Crystal record: VReSb4 (Cm)

VReSb4 was derived from VMoSb4 (Cm; itself a constructed crystal) by replacing Mo by Re.

How was it computed?
r2SCAN: meta-GGA DFT (our DFT code), gave the structure
HSE06: hybrid DFT (our DFT code), relaxed for itself

Computing times, on virtual CPUs of a shared AMD EPYC server
Method | k-points | One run
r2SCAN (our DFT code) | 12×12×6 | 3.2 min on 1 CPU
TM (VASP) | 12×12×6 | not given
HSE06 (our DFT code) | 10×10×5 | 88 s on 8 CPUs
PBEsol+DMFT (w2dynamics) | 10×10×10 | not given
One run is the wall time to compute the 6-atom cell from scratch, at fixed geometry with those k-points, plus any analysis of its bands, orbitals and charges, which differs between methods. DMFT's k-points and times are for primitive cells, which can have fewer atoms, and one run covers its bands and all the iterations of its loop.

A machine-learned potential finds that this structure, once disturbed, distorts and gains at least 5 meV per atom. HSE06 tends to make a metal's bands too wide and its moments too large, so a GGA is often nearer to measurement. The density of states is a broadened average over interpolated bands, and can be 20% or more from the value at the Fermi level itself.

What does the calculation predict?
Property | r2SCAN | HSE06
Formation energy (eV/atom) | 0.123 | 0.053
Volume per atom (Å³) | 20.91 | 20.32
Density of states at E_F (states/eV per atom) | 0.56 | 0.18

It has no band gap in r2SCAN, and the states at the Fermi level are mainly Re d and V d. It has none in HSE06 either. Local-orbital PBEsol in the program CP2K has no result, as it relaxes the crystal to another structure. OFR2 in the program VASP has no result, as it relaxes the crystal to another structure. Dynamical mean-field theory (PBEsol+DMFT in w2dynamics; U = 4.9 eV and J = 0.64 eV on V d; a static U of 2 eV on Sb p) describes the paramagnet at 600 K. Such results depend on U and J, and some true Mott insulators stay metals. The paramagnet is a Fermi liquid. It has a mass enhancement of 1.2 and no large unscreened d moment.

What is known of its stability?
At 0 K, r2SCAN finds no imaginary vibration at the zone centre, though the machine-learned potential PET-OMAD-S finds it unstable, with imaginary vibration in a supercell of 48 atoms (down to 92i cm⁻¹). In r2SCAN it is unstable against its elements.

Where are the atoms?
The crystal is monoclinic (Cm). Its primitive cell in JSON:
{"lattice_angstrom": [[4.9873, -1.7971, -0.0098], [4.9873, 1.7971, -0.0098], [-4.08, 0.0, 7.0068]], "species": ["V", "Re", "Sb", "Sb", "Sb", "Sb"], "fractional": [[0.004, 0.004, 0.0003], [0.3031, 0.3031, 0.3917], [0.999, 0.999, 0.6539], [0.3064, 0.3064, 0.7394], [0.5547, 0.5547, 0.2966], [0.7463, 0.7463, 0.0823]]}